Relaxed structures from a DFT study of the reaction O-H* + Hf(OiPr)4 → O-Hf(OiPr)3* + iPrOH (first ligand exchange) on α-cristobalite SiO2(101) with 4.9 single silanols per nm²

They can include metastable forms and reference structures, such as a clean host or a free molecule. Learned potentials proposed many of the starting structures, and made any amorphous part.

A slab (C9H36HfO67Si32), relaxed in r2SCAN+rVV10 with the first 40 atoms held:
145
Lattice="12.8567 0 0 -2.0524 12.6918 0 0 0 30" pbc="T T F"
H 7.08 2.814 6
H 3.353 5.987 6
H -0.375 9.16 6
H 8.755 12.333 6
H 1.73 0.184 6.474
H 10.859 3.357 6.474
H 7.132 6.53 6.474
H 3.405 9.703 6.474
O 5.86 1.102 7.332
O 2.133 4.275 7.332
O 11.262 7.448 7.332
O 7.535 10.621 7.332
Si 6.589 2.542 7.355
Si 2.862 5.715 7.355
Si -0.866 8.888 7.355
Si 8.264 12.061 7.355
Si 2.254 0.295 7.843
O 9.267 0.518 7.774
Si 11.383 3.467 7.843
O 5.539 3.691 7.774
Si 7.656 6.64 7.843
O 1.812 6.864 7.774
Si 3.929 9.813 7.843
O 10.941 10.037 7.774
O 0 2.816 7.898
O 9.129 5.989 7.898
O 5.402 9.162 7.898
O 1.675 12.335 7.898
Si 5.232 0.017 8.345
O 2.383 1.84 8.29
Si 1.505 3.19 8.345
O 11.512 5.013 8.29
Si 10.634 6.363 8.345
O 7.785 8.186 8.29
Si 6.907 9.536 8.345
O 4.058 11.358 8.29
O 7.806 2.577 8.414
O 4.078 5.75 8.414
O 0.351 8.923 8.414
O 9.481 12.096 8.414
Si 5.379 4.893 8.849
Si 9.106 1.719 8.854
O 10.407 2.676 8.864
O 6.68 5.849 8.863
Si 1.651 8.063 8.851
O 2.951 9.021 8.863
Si 10.78 11.237 8.852
O -0.776 12.194 8.864
O 5.229 0.68 9.816
O 1.522 3.827 9.826
O 10.659 7.003 9.824
O 6.914 10.191 9.822
O 5.198 4.309 10.343
O 1.473 7.454 10.337
O 10.578 10.656 10.346
O 8.929 1.148 10.359
O 9.211 5.337 11.245
O 5.47 8.526 11.231
O 1.725 11.72 11.222
Si 4.555 0.447 11.263
O 0.069 2.171 11.257
Si 0.855 3.589 11.27
Si 9.991 6.757 11.266
Si 6.259 9.937 11.27
O 3.56 1.659 11.639
O -0.165 4.801 11.597
O 8.968 7.961 11.598
O 5.237 11.13 11.65
Si 9.408 1.356 11.895
Si 5.675 4.539 11.872
Si 1.947 7.695 11.868
Si 11.079 10.855 11.875
O 7.142 3.92 12.136
O 3.417 7.085 12.142
O -0.309 10.235 12.09
O 10.874 0.746 12.161
O 5.812 6.109 12.221
O 2.069 9.267 12.183
O -1.661 12.423 12.248
O 9.515 2.919 12.28
Si 1.238 10.645 12.348
O 5.75 0.47 12.359
Si 12.429 1.113 12.388
O 2.004 3.621 12.403
Si 8.686 4.3 12.382
O 11.147 6.784 12.398
Si 4.964 7.473 12.363
O 7.43 9.955 12.387
Si -0.38 5.927 12.743
Si 8.75 9.088 12.742
Si 5.002 12.303 12.734
O 8.35 0.567 12.841
Si 3.341 2.79 12.792
O 4.616 3.791 12.831
O 0.89 6.925 12.825
O 10.026 10.076 12.832
O 8.908 4.988 13.846
O 5.202 8.138 13.831
O 1.534 11.276 13.781
O -0.184 1.77 13.86
H 6.118 8.149 14.142
H 0.726 1.741 14.189
O 3.028 2.154 14.238
H 9.815 4.949 14.181
O -0.722 5.215 14.169
O 8.396 8.369 14.162
O 4.609 11.649 14.197
H 8.754 7.487 14.311
H -0.289 4.377 14.361
H 4.974 10.799 14.485
H 6.225 3.046 14.719
H 3.764 1.723 14.754
H -1.015 11.894 14.945
H 7.447 1.827 15.116
H 3.039 7.817 15.259
C 6.723 2.528 15.538
Hf 2.497 11.666 15.451
O 4.932 0.918 15.581
H -1.034 10.241 15.573
H 1.545 8.604 15.815
C -1.223 11.286 15.829
H 7.266 3.267 16.13
C 2.475 8.129 16.14
H 10.578 11.396 16.083
O 3.613 10.249 16.195
C 5.712 1.791 16.397
H 1.76 1.125 16.472
H 5.183 8.112 16.588
H 2.212 7.24 16.719
O 1.019 11.509 16.65
H 5.017 2.518 16.839
C 3.309 9.093 16.97
C -0.337 11.726 16.983
H 7.063 0.26 17.085
C 1.513 0.499 17.334
C 4.606 8.465 17.445
C 6.369 0.993 17.509
H 0.477 0.692 17.618
H 2.722 9.416 17.841
H -0.56 11.111 17.865
H 5.204 9.193 17.996
H 5.619 0.463 18.103
H 4.404 7.615 18.1
H 2.162 0.789 18.162
H 6.934 1.644 18.179

A slab (C9H36HfO67Si32), relaxed in r2SCAN+rVV10 with the first 40 atoms held:
145
Lattice="12.8567 0 0 -2.0524 12.6918 0 0 0 30" pbc="T T F"
H 7.08 2.814 6
H 3.353 5.987 6
H -0.375 9.16 6
H 8.755 12.333 6
H 1.73 0.184 6.474
H 10.859 3.357 6.474
H 7.132 6.53 6.474
H 3.405 9.703 6.474
O 5.86 1.102 7.332
O 2.133 4.275 7.332
O 11.262 7.448 7.332
O 7.535 10.621 7.332
Si 6.589 2.542 7.355
Si 2.862 5.715 7.355
Si -0.866 8.888 7.355
Si 8.264 12.061 7.355
Si 2.254 0.294 7.843
O 9.266 0.518 7.774
Si 11.383 3.467 7.843
O 5.539 3.691 7.774
Si 7.656 6.64 7.843
O 1.812 6.864 7.774
Si 3.929 9.813 7.843
O 10.942 10.037 7.774
O 0 2.816 7.898
O 9.129 5.989 7.898
O 5.402 9.162 7.898
O 1.675 12.335 7.898
Si 5.232 0.017 8.345
O 2.383 1.84 8.29
Si 1.505 3.19 8.345
O 11.512 5.013 8.29
Si 10.634 6.363 8.345
O 7.785 8.186 8.29
Si 6.907 9.536 8.345
O 4.058 11.358 8.29
O 7.806 2.577 8.414
O 4.078 5.75 8.414
O 0.351 8.923 8.414
O 9.48 12.096 8.414
Si 9.106 1.719 8.853
O 10.407 2.676 8.865
Si 5.379 4.892 8.851
O 6.679 5.85 8.863
Si 1.651 8.063 8.852
O 2.952 9.021 8.863
Si 10.781 11.238 8.854
O -0.776 12.195 8.863
O 5.223 0.682 9.814
O 1.52 3.835 9.822
O 10.651 7.002 9.826
O 6.917 10.189 9.822
O 5.206 4.309 10.347
O 1.472 7.459 10.339
O 8.929 1.143 10.356
O 10.593 10.659 10.35
O 5.46 8.542 11.245
O 1.72 11.735 11.246
Si 4.547 0.462 11.262
O 0.052 2.193 11.252
Si 0.843 3.607 11.263
O 9.186 5.366 11.265
Si 9.981 6.778 11.27
Si 6.254 9.951 11.269
O 3.551 1.677 11.625
O -0.172 4.824 11.585
O 8.971 7.995 11.597
O 5.237 11.157 11.626
Si 9.407 1.367 11.889
Si 5.671 4.545 11.879
Si 1.942 7.706 11.871
Si 11.085 10.875 11.881
O 3.411 7.093 12.149
O -0.308 10.257 12.126
O 10.871 0.756 12.163
O 7.134 3.925 12.163
O 5.805 6.117 12.218
O 2.065 9.277 12.184
O -1.658 12.447 12.235
O 5.751 0.5 12.35
O 9.516 2.935 12.252
Si 12.424 1.132 12.385
O 1.991 3.636 12.398
Si 8.681 4.309 12.392
O 11.139 6.801 12.401
Si 4.957 7.481 12.371
O 7.42 9.977 12.39
Si 1.244 10.659 12.377
Si -0.388 5.942 12.739
Si 8.746 9.119 12.743
Si 5 12.324 12.714
O 8.344 0.59 12.84
Si 3.326 2.802 12.781
O 4.604 3.799 12.833
O 0.882 6.939 12.828
O 10.02 10.11 12.836
O 5.197 8.136 13.843
O 1.561 11.275 13.811
O -0.189 1.789 13.856
O 8.915 4.962 13.868
H 0.72 1.753 14.188
O 3.008 2.156 14.223
H 9.83 4.941 14.183
O -0.732 5.22 14.16
H 6.114 8.147 14.151
O 8.389 8.404 14.164
O 4.596 11.665 14.168
H -0.291 4.387 14.354
H 8.801 7.555 14.354
H 4.97 10.83 14.482
H 6.599 2.041 14.631
H 3.763 1.777 14.751
H -1.025 11.984 14.951
H 3.027 7.948 15.391
O 5.048 1.018 15.498
H 4.931 3.681 15.478
Hf 2.523 11.783 15.458
C 6.162 1.904 15.631
H -0.973 10.344 15.609
C -1.204 11.384 15.847
H 1.56 8.718 16.033
C 5.68 3.251 16.142
H 10.594 11.455 16.104
H 7.549 0.332 16.183
H 6.518 3.949 16.203
O 3.636 10.391 16.248
C 2.516 8.262 16.304
H 1.649 1.28 16.471
C 7.204 1.298 16.555
H 8.069 1.958 16.638
H 5.245 8.284 16.593
O 1.028 11.747 16.64
H 2.31 7.378 16.909
C -0.333 11.884 16.988
H 5.244 3.139 17.137
C 3.386 9.251 17.064
C 1.437 0.645 17.335
C 4.714 8.645 17.476
H 0.393 0.78 17.621
H 6.779 1.159 17.553
H -0.509 11.262 17.876
H 5.334 9.388 17.98
H 2.847 9.588 17.961
H 2.072 0.972 18.159
H 4.562 7.803 18.154

A slab (C9H36HfO67Si32), relaxed in r2SCAN+rVV10 with the first 40 atoms held:
145
Lattice="12.8567 0 0 -2.0524 12.6918 0 0 0 30" pbc="T T F"
H 7.08 2.814 6
H 3.353 5.987 6
H -0.375 9.16 6
H 8.755 12.333 6
H 1.73 0.184 6.474
H 10.859 3.357 6.474
H 7.132 6.53 6.474
H 3.405 9.703 6.474
O 5.86 1.102 7.332
O 2.133 4.275 7.332
O 11.262 7.448 7.332
O 7.535 10.621 7.332
Si 6.589 2.542 7.355
Si 2.862 5.715 7.355
Si -0.866 8.888 7.355
Si 8.264 12.061 7.355
Si 2.254 0.294 7.843
O 9.266 0.518 7.774
Si 11.383 3.467 7.843
O 5.539 3.691 7.774
Si 7.656 6.64 7.843
O 1.812 6.864 7.774
Si 3.929 9.813 7.843
O 10.942 10.037 7.774
O 0 2.816 7.898
O 9.129 5.989 7.898
O 5.402 9.162 7.898
O 1.675 12.335 7.898
Si 5.232 0.017 8.345
O 2.383 1.84 8.29
Si 1.505 3.19 8.345
O 11.512 5.013 8.29
Si 10.634 6.363 8.345
O 7.785 8.186 8.29
Si 6.907 9.536 8.345
O 4.058 11.358 8.29
O 7.806 2.577 8.414
O 4.078 5.75 8.414
O 0.351 8.923 8.414
O 9.48 12.096 8.414
Si 1.648 8.063 8.847
Si 10.779 11.239 8.849
Si 9.107 1.72 8.851
O 10.407 2.676 8.864
Si 5.377 4.894 8.856
O 6.681 5.847 8.864
O 2.952 9.018 8.866
O -0.775 12.193 8.863
O 5.256 0.679 9.817
O 1.54 3.827 9.826
O 10.634 6.997 9.83
O 6.936 10.154 9.835
O 1.431 7.457 10.327
O 10.575 10.661 10.34
O 8.94 1.134 10.351
O 5.185 4.342 10.363
O 0.087 2.16 11.234
O 1.777 11.672 11.179
Si 4.585 0.409 11.256
Si 0.879 3.573 11.271
O 9.212 5.351 11.298
Si 9.997 6.767 11.294
O 5.499 8.488 11.284
Si 6.301 9.892 11.29
O 3.577 1.602 11.643
O -0.136 4.779 11.614
O 5.278 11.105 11.625
O 8.992 7.977 11.655
Si 1.941 7.662 11.847
Si 9.439 1.355 11.877
Si 5.673 4.528 11.898
Si -1.748 10.863 11.855
O -0.283 10.216 12.029
O 10.903 0.736 12.139
O 7.14 3.892 12.108
O 3.406 7.021 12.051
O 2.097 9.23 12.195
O -1.608 12.429 12.228
O 9.531 2.917 12.253
O 5.79 6.085 12.322
Si 1.259 10.611 12.301
O 5.774 0.417 12.365
Si 12.457 1.105 12.37
O 2.027 3.569 12.408
Si 8.677 4.283 12.398
O 11.182 6.776 12.392
Si 4.925 7.447 12.396
O 7.456 9.933 12.418
Si 5.056 12.282 12.698
O 8.383 0.563 12.827
Si 3.358 2.732 12.794
O 4.633 3.73 12.844
Si -0.364 5.907 12.757
O 0.908 6.906 12.836
Si 8.807 9.115 12.803
O 10.069 10.12 12.839
O 1.533 11.269 13.732
O -0.164 1.765 13.842
O 8.808 4.892 13.895
O 5.132 8.099 13.864
H 0.742 1.724 14.179
O 3.041 2.073 14.234
H 9.695 5.097 14.214
O -0.688 5.198 14.185
O 4.709 11.591 14.165
H -0.356 4.304 14.318
O 8.685 8.49 14.288
H 4.467 8.618 14.354
H 5.215 10.814 14.44
H 7.943 7.902 14.458
H 3.754 1.595 14.722
H 6.691 1.719 14.874
H -0.932 11.682 15.164
H 2.885 7.222 15.26
Hf 2.617 11.449 15.343
O 5.039 0.698 15.54
H 4.966 3.373 15.545
H 1.496 8.233 15.697
O 3.668 9.779 15.708
H -0.874 9.982 15.655
C 6.136 1.57 15.812
C -1.049 10.999 16.01
C 2.399 7.754 16.082
C 5.617 2.915 16.289
H 5.148 7.64 16.433
H 10.778 11.063 16.365
H 6.452 3.595 16.469
H 5.378 12.66 16.489
C 3.334 8.782 16.694
O 1.255 11.204 16.65
H 1.932 0.798 16.771
C 7.055 0.932 16.84
H 2.098 7.014 16.827
H 7.917 1.571 17.04
C -0.073 11.366 17.116
H 5.056 2.794 17.218
C 4.614 8.166 17.227
H 2.81 9.286 17.516
C 1.79 0.101 17.601
H 5.269 8.936 17.637
H 6.514 0.782 17.779
H 0.785 0.241 18.003
H 4.387 7.45 18.02
H -0.206 10.675 17.959
H 2.514 0.342 18.379

A slab (C12H44HfO68Si32), relaxed in r2SCAN+rVV10 with the first 40 atoms held:
157
Lattice="12.8567 0 0 -2.0524 12.6918 0 0 0 27.5" pbc="T T F"
H 7.08 2.814 6
H 3.353 5.987 6
H -0.375 9.16 6
H 8.755 12.333 6
H 1.73 0.184 6.474
H 10.859 3.357 6.474
H 7.132 6.53 6.474
H 3.405 9.703 6.474
O 5.86 1.102 7.332
O 2.133 4.275 7.332
O 11.262 7.448 7.332
O 7.535 10.621 7.332
Si 6.589 2.542 7.355
Si 2.862 5.715 7.355
Si -0.866 8.888 7.355
Si 8.264 12.061 7.355
Si 2.254 0.295 7.843
O 9.267 0.518 7.773
Si 11.383 3.467 7.843
O 5.539 3.691 7.773
Si 7.656 6.64 7.843
O 1.812 6.864 7.773
Si 3.929 9.813 7.843
O 10.941 10.037 7.773
O 0 2.816 7.898
O 9.129 5.989 7.898
O 5.402 9.162 7.898
O 1.675 12.335 7.898
Si 5.232 0.017 8.345
O 2.383 1.84 8.29
Si 1.505 3.19 8.345
O 11.512 5.013 8.29
Si 10.634 6.363 8.345
O 7.785 8.186 8.29
Si 6.907 9.536 8.345
O 4.058 11.358 8.29
O 7.806 2.577 8.414
O 4.078 5.75 8.414
O 0.351 8.923 8.414
O 9.481 12.096 8.414
Si 5.381 4.896 8.848
Si 9.106 1.72 8.852
O 10.408 2.675 8.864
O 6.682 5.85 8.862
Si 1.65 8.066 8.853
O 2.954 9.019 8.863
Si 10.775 11.236 8.851
O -0.776 12.189 8.865
O 5.236 0.639 9.831
O 1.533 3.791 9.847
O 10.662 7.009 9.821
O 6.946 10.185 9.819
O 10.53 10.652 10.335
O 8.918 1.154 10.357
O 5.204 4.345 10.354
O 1.458 7.494 10.352
O 9.237 5.312 11.222
O 5.47 8.518 11.204
Si 4.564 0.408 11.28
O 0.074 2.132 11.279
Si 0.88 3.538 11.301
Si 10.001 6.741 11.261
Si 6.27 9.925 11.251
O 1.702 11.701 11.275
O 3.602 1.656 11.614
O -0.129 4.76 11.629
O 8.959 7.923 11.61
O 5.247 11.129 11.583
Si 9.401 1.351 11.891
Si 5.677 4.57 11.884
Si 1.931 7.713 11.887
Si 11.052 10.819 11.859
O -0.34 10.175 12.002
O 10.861 0.722 12.139
O 7.147 3.953 12.138
O 3.406 7.098 12.123
O 9.509 2.909 12.295
O 5.801 6.135 12.277
O 2.052 9.273 12.274
O -1.676 12.378 12.262
O 5.755 0.412 12.377
Si 12.416 1.069 12.396
Si 8.699 4.302 12.375
O 11.161 6.756 12.386
Si 4.945 7.499 12.356
O 7.419 9.926 12.388
Si 1.168 10.631 12.386
O 2.013 3.533 12.459
Si 8.735 9.055 12.75
Si 5.025 12.262 12.712
O 8.338 0.568 12.835
Si 3.392 2.747 12.799
O 4.62 3.806 12.827
Si -0.371 5.902 12.752
O 0.892 6.907 12.833
O 10.013 10.039 12.831
O 8.93 5.012 13.829
O 5.137 8.241 13.803
O 1.253 11.301 13.836
O -0.228 1.713 13.877
H 4.723 10.497 14.07
O 4.814 11.462 14.139
O 3.212 2.055 14.245
H 9.839 4.978 14.159
O -0.73 5.209 14.183
H 6.038 8.232 14.157
O 8.384 8.337 14.171
H 0.631 1.554 14.286
H 6.483 2.73 14.329
H 8.702 7.434 14.293
H -0.299 4.374 14.391
H 3.997 1.614 14.633
H 1.843 10.959 14.562
H 7.644 12.135 14.833
H 2.498 8.047 15.076
H 0.924 8.864 15.103
H 8.409 1.501 15.314
O 5.746 1.132 15.362
C 6.431 2.389 15.37
H 8.894 11.054 15.467
C 1.724 8.463 15.726
H 6.625 10.051 15.666
C 8.028 11.662 15.738
H 4.632 3.516 15.812
O 2.843 10.59 15.788
C 7.845 2.226 15.903
H 8.374 3.18 15.867
C 5.648 3.402 16.189
H 6.14 4.377 16.15
H 1.309 7.654 16.33
Hf 4.049 12.11 16.301
C 6.961 10.804 16.397
H 8.354 12.445 16.427
C 2.323 9.539 16.613
O 5.852 11.601 16.766
H 7.828 1.887 16.945
H 4.228 8.577 16.871
H 3.406 1.416 17.245
H 5.601 3.079 17.233
H 1.536 9.969 17.248
H 8.309 9.414 17.35
C 3.43 8.987 17.495
H 0.691 12.49 17.539
C 7.486 10.078 17.623
C 3.14 0.696 18.022
O 3.32 12.506 18.035
H 3.05 8.19 18.137
H 6.695 9.483 18.083
H 3.847 9.766 18.139
H 7.845 10.8 18.359
H 2.352 1.131 18.64
C 4.359 0.339 18.859
H 4.751 1.254 19.326
H 1.574 11.114 19.512
C 1.979 12.029 19.953
H 2.877 11.772 20.515
H 1.238 12.436 20.644

A slab (C12H44HfO68Si32), relaxed in r2SCAN+rVV10 with the first 40 atoms held:
157
Lattice="12.8567 0 0 -2.0524 12.6918 0 0 0 27.5" pbc="T T F"
H 7.08 2.814 6
H 3.353 5.987 6
H -0.375 9.16 6
H 8.755 12.333 6
H 1.73 0.184 6.474
H 10.859 3.357 6.474
H 7.132 6.53 6.474
H 3.405 9.703 6.474
O 5.86 1.102 7.332
O 2.133 4.275 7.332
O 11.262 7.448 7.332
O 7.535 10.621 7.332
Si 6.589 2.542 7.355
Si 2.862 5.715 7.355
Si -0.866 8.888 7.355
Si 8.264 12.061 7.355
Si 2.254 0.295 7.843
O 9.267 0.518 7.773
Si 11.383 3.467 7.843
O 5.539 3.691 7.773
Si 7.656 6.64 7.843
O 1.812 6.864 7.773
Si 3.929 9.813 7.843
O 10.941 10.037 7.773
O 0 2.816 7.898
O 9.129 5.989 7.898
O 5.402 9.162 7.898
O 1.675 12.335 7.898
Si 5.232 0.017 8.345
O 2.383 1.84 8.29
Si 1.505 3.19 8.345
O 11.512 5.013 8.29
Si 10.634 6.363 8.345
O 7.785 8.186 8.29
Si 6.907 9.536 8.345
O 4.058 11.358 8.29
O 7.806 2.577 8.414
O 4.078 5.75 8.414
O 0.351 8.923 8.414
O 9.481 12.096 8.414
Si 5.38 4.896 8.847
Si 9.107 1.72 8.852
O 10.408 2.676 8.864
O 6.682 5.851 8.862
Si 1.65 8.065 8.853
O 2.953 9.02 8.863
Si 10.775 11.236 8.851
O -0.776 12.188 8.865
O 5.237 0.638 9.833
O 1.533 3.799 9.842
O 10.676 7.009 9.819
O 6.923 10.186 9.823
O 5.204 4.332 10.347
O 1.466 7.483 10.348
O 10.525 10.654 10.335
O 8.926 1.155 10.358
O 9.234 5.315 11.205
O 5.468 8.517 11.222
Si 4.572 0.407 11.287
O 0.091 2.124 11.269
Si 0.88 3.539 11.293
Si 10.004 6.74 11.252
Si 6.27 9.922 11.268
O 1.716 11.697 11.282
O 3.601 1.647 11.627
O -0.142 4.749 11.625
O 8.966 7.928 11.585
O 5.25 11.119 11.645
Si 9.416 1.359 11.889
Si 5.682 4.56 11.874
Si 1.937 7.698 11.884
Si 11.055 10.813 11.857
O -0.335 10.17 11.984
O 10.874 0.729 12.142
O 7.153 3.941 12.125
O 3.411 7.084 12.132
O 9.525 2.92 12.286
O 5.811 6.123 12.258
O 2.054 9.26 12.263
O -1.67 12.371 12.265
O 5.765 0.418 12.384
Si 12.432 1.068 12.393
O 2.016 3.546 12.445
Si 8.703 4.305 12.36
O 11.156 6.75 12.386
Si 4.951 7.484 12.366
O 7.434 9.92 12.389
Si 1.173 10.618 12.377
Si -0.375 5.894 12.747
Si 8.747 9.042 12.742
Si 5.039 12.282 12.744
O 8.354 0.586 12.839
Si 3.387 2.753 12.799
O 4.625 3.8 12.82
O 0.892 6.893 12.824
O 10.023 10.029 12.832
O 8.929 5.022 13.813
O 5.153 8.191 13.825
O 1.258 11.265 13.84
O -0.204 1.718 13.871
H 9.84 4.993 14.142
O 8.4 8.294 14.147
H 6.468 2.649 14.204
O -0.733 5.202 14.18
H 8.695 7.38 14.238
H 6.064 8.215 14.15
H 4.663 10.607 14.2
O 4.84 11.562 14.218
H 0.668 1.585 14.264
O 3.185 2.083 14.251
H -0.302 4.367 14.386
H 1.862 10.878 14.536
H 3.981 1.693 14.681
H 2.626 7.912 15.049
H 1.039 8.705 15.024
H 8.298 1.375 15.316
C 6.396 2.418 15.273
O 5.61 1.225 15.386
H 7.453 11.115 15.481
H 4.688 3.709 15.617
H 8.396 3.103 15.676
C 1.836 8.337 15.672
O 2.917 10.484 15.682
C 7.796 2.202 15.821
H 6.259 4.493 15.833
C 5.703 3.565 15.988
H 6.582 9.693 16.082
H 2.561 0.055 16.193
H 1.421 7.541 16.294
Hf 3.827 12.178 16.309
C 7.291 10.478 16.355
C 2.399 9.45 16.533
H 8.238 10.003 16.616
H 7.76 1.983 16.893
H 4.319 8.535 16.859
H 9.967 0.369 17.07
H 5.659 3.363 17.061
H 1.597 9.887 17.143
O 5.505 11.86 17.158
C 2.339 0.023 17.263
H 1.44 0.619 17.442
C 3.5 8.949 17.453
C 6.751 11.301 17.511
H 0.071 11.68 17.538
H 3.681 1.602 17.803
O 2.63 12.515 17.785
C 7.708 12.408 17.921
C 3.507 0.551 18.083
H 3.122 8.166 18.113
H 3.891 9.754 18.079
H 8.653 11.986 18.268
H 6.582 10.64 18.373
H 9.33 0.315 18.724
C 3.239 0.474 19.575
H 2.358 1.059 19.844
H 1.017 12.126 19.866
H 4.095 0.851 20.136

A slab (C12H44HfO68Si32), relaxed in r2SCAN+rVV10 with the first 40 atoms held:
157
Lattice="12.8567 0 0 -2.0524 12.6918 0 0 0 27.5" pbc="T T F"
H 7.08 2.814 6
H 3.353 5.987 6
H -0.375 9.16 6
H 8.755 12.333 6
H 1.73 0.184 6.474
H 10.859 3.357 6.474
H 7.132 6.53 6.474
H 3.405 9.703 6.474
O 5.86 1.102 7.332
O 2.133 4.275 7.332
O 11.262 7.448 7.332
O 7.535 10.621 7.332
Si 6.589 2.542 7.355
Si 2.862 5.715 7.355
Si -0.866 8.888 7.355
Si 8.264 12.061 7.355
Si 2.254 0.295 7.843
O 9.267 0.518 7.773
Si 11.383 3.467 7.843
O 5.539 3.691 7.773
Si 7.656 6.64 7.843
O 1.812 6.864 7.773
Si 3.929 9.813 7.843
O 10.941 10.037 7.773
O 0 2.816 7.898
O 9.129 5.989 7.898
O 5.402 9.162 7.898
O 1.675 12.335 7.898
Si 5.232 0.017 8.345
O 2.383 1.84 8.29
Si 1.505 3.19 8.345
O 11.512 5.013 8.29
Si 10.634 6.363 8.345
O 7.785 8.186 8.29
Si 6.907 9.536 8.345
O 4.058 11.358 8.29
O 7.806 2.577 8.414
O 4.078 5.75 8.414
O 0.351 8.923 8.414
O 9.481 12.096 8.414
Si 10.773 11.236 8.849
Si 9.106 1.719 8.853
O 10.407 2.676 8.864
Si 5.38 4.895 8.85
O 6.682 5.85 8.863
Si 1.65 8.067 8.856
O 2.955 9.019 8.863
O -0.776 12.187 8.866
O 5.245 0.645 9.83
O 1.531 3.795 9.845
O 10.665 7 9.825
O 6.945 10.185 9.818
O 10.506 10.65 10.328
O 8.924 1.152 10.356
O 5.203 4.344 10.357
O 1.466 7.506 10.362
O 9.232 5.305 11.229
O 5.479 8.504 11.201
Si 6.27 9.917 11.249
O 1.709 11.688 11.233
Si 4.566 0.397 11.274
O 0.068 2.133 11.271
Si 0.875 3.539 11.296
Si 10 6.733 11.262
O 3.595 1.636 11.617
O -0.129 4.764 11.629
O 8.959 7.918 11.602
O 5.242 11.114 11.587
Si 11.04 10.814 11.846
Si 9.398 1.343 11.894
Si 5.668 4.558 11.892
Si 1.927 7.725 11.901
O -0.35 10.168 11.954
O 10.861 0.723 12.15
O 7.14 3.947 12.15
O 3.405 7.123 12.152
O -1.68 12.373 12.247
O 9.501 2.902 12.301
O 5.785 6.122 12.293
O 2.033 9.284 12.303
O 5.747 0.394 12.385
Si 12.418 1.067 12.391
O 2.01 3.53 12.449
Si 8.693 4.295 12.382
O 11.157 6.752 12.392
Si 4.952 7.5 12.366
O 7.422 9.921 12.383
Si 1.147 10.645 12.355
Si 8.736 9.047 12.744
Si 5.02 12.245 12.72
O 8.333 0.554 12.827
Si 3.378 2.73 12.798
O 4.612 3.783 12.828
Si -0.37 5.902 12.755
O 0.889 6.912 12.843
O 10.015 10.03 12.83
O 8.926 5.003 13.838
O 5.182 8.252 13.805
O 1.191 11.364 13.782
O -0.206 1.709 13.871
H 6.09 8.219 14.143
H 4.873 10.489 14.095
O 4.806 11.456 14.147
H 0.674 1.578 14.249
O 3.159 2.042 14.24
H 9.838 4.975 14.163
O -0.725 5.202 14.186
O 8.372 8.319 14.158
H 6.376 2.453 14.253
H 8.699 7.421 14.285
H -0.301 4.36 14.382
H 1.752 11.012 14.531
H 3.906 1.56 14.654
H 2.737 8.61 14.959
H 7.492 10.91 14.971
H 8.257 1.234 15.318
C 6.332 2.228 15.327
H 0.359 9.285 15.279
O 5.583 1.016 15.47
H 7.85 12.504 15.648
H 8.328 2.959 15.693
H 4.608 3.486 15.717
O 2.683 10.508 15.715
C 7.75 2.044 15.842
H 6.168 4.309 15.843
C 2.43 9.11 15.887
C 7.866 11.434 15.854
C 5.64 3.374 16.045
H 8.903 11.131 16.018
C 0.945 8.878 16.104
H 0.738 7.808 16.172
Hf 3.887 11.962 16.353
H 6.777 9.013 16.548
H 4.334 8.736 16.831
O 5.666 11.444 16.829
H 7.739 1.818 16.914
C 3.273 8.573 17.028
H 0.618 9.359 17.028
H 5.646 3.198 17.123
C 7.009 11.091 17.063
H 3.111 7.501 17.156
C 7.09 9.613 17.407
H 8.114 9.33 17.658
H 7.36 11.673 17.927
H 3.504 1.652 17.997
H 3.011 9.079 17.961
H 0.5 11.939 17.961
O 3.14 12.289 18.089
H 6.443 9.379 18.253
C 0.963 11.774 18.938
C 3.934 1.428 18.977
H 1.223 10.718 19.02
H 4.84 2.024 19.098
C 2.206 12.639 19.076
H 3.22 1.724 19.749
H 0.233 12.012 19.715
H 2.665 12.442 20.056
